Relaxed crystal structures

Mo3Co (Pm-3n), relaxed in r2SCAN:
{"group": "Pm-3n", "cell": {"a": 4.875}, "sites": [["Co", "2a", 0, 0, 0], ["Mo", "6c", 0.25, 0, 0.5]]}

Mo3Fe (Pm-3n), relaxed in r2SCAN:
{"group": "Pm-3n", "cell": {"a": 4.908}, "sites": [["Fe", "2a", 0, 0, 0], ["Mo", "6c", 0.25, 0, 0.5]]}

Mo3Fe (Pm-3n), relaxed in PBEsol:
{"group": "Pm-3n", "cell": {"a": 4.847}, "sites": [["Fe", "2a", 0, 0, 0], ["Mo", "6c", 0.25, 0, 0.5]]}

Mo3Mn (Fm-3m), relaxed in r2SCAN:
{"group": "Fm-3m", "cell": {"a": 6.219}, "sites": [["Mn", "4a", 0, 0, 0], ["Mo", "4b", 0.5, 0.5, 0.5], ["Mo", "8c", 0.25, 0.25, 0.25]]}

Mo3Mn (P4/mmm), relaxed in r2SCAN:
{"group": "P4/mmm", "cell": {"a": 3.138, "c": 6.107}, "sites": [["Mn", "1a", 0, 0, 0], ["Mo", "1b", 0, 0, 0.5], ["Mo", "2h", 0.5, 0.5, 0.2497]]}

Mo3Mn (P4/nmm), relaxed in r2SCAN:
{"group": "P4/nmm", "origin": 2, "cell": {"a": 3.151, "c": 12.263}, "sites": [["Mn", "2c", 0.25, 0.25, 0.0593], ["Mo", "2c", 0.25, 0.25, 0.8159], ["Mo", "2c", 0.25, 0.25, 0.3056], ["Mo", "2c", 0.25, 0.25, 0.5626]]}

Mo3Cr (P4/nmm), relaxed in r2SCAN:
{"group": "P4/nmm", "origin": 2, "cell": {"a": 3.119, "c": 12.393}, "sites": [["Cr", "2c", 0.25, 0.25, 0.0604], ["Mo", "2c", 0.25, 0.25, 0.8177], ["Mo", "2c", 0.25, 0.25, 0.307], ["Mo", "2c", 0.25, 0.25, 0.5629]]}

Mo3Mn (P4/mmm), relaxed in r2SCAN:
{"group": "P4/mmm", "cell": {"a": 3.132, "c": 12.234}, "sites": [["Mo", "1a", 0, 0, 0], ["Mn", "2h", 0.5, 0.5, 0.1192], ["Mo", "2g", 0, 0, 0.2452], ["Mo", "2h", 0.5, 0.5, 0.3701], ["Mo", "1b", 0, 0, 0.5]]}
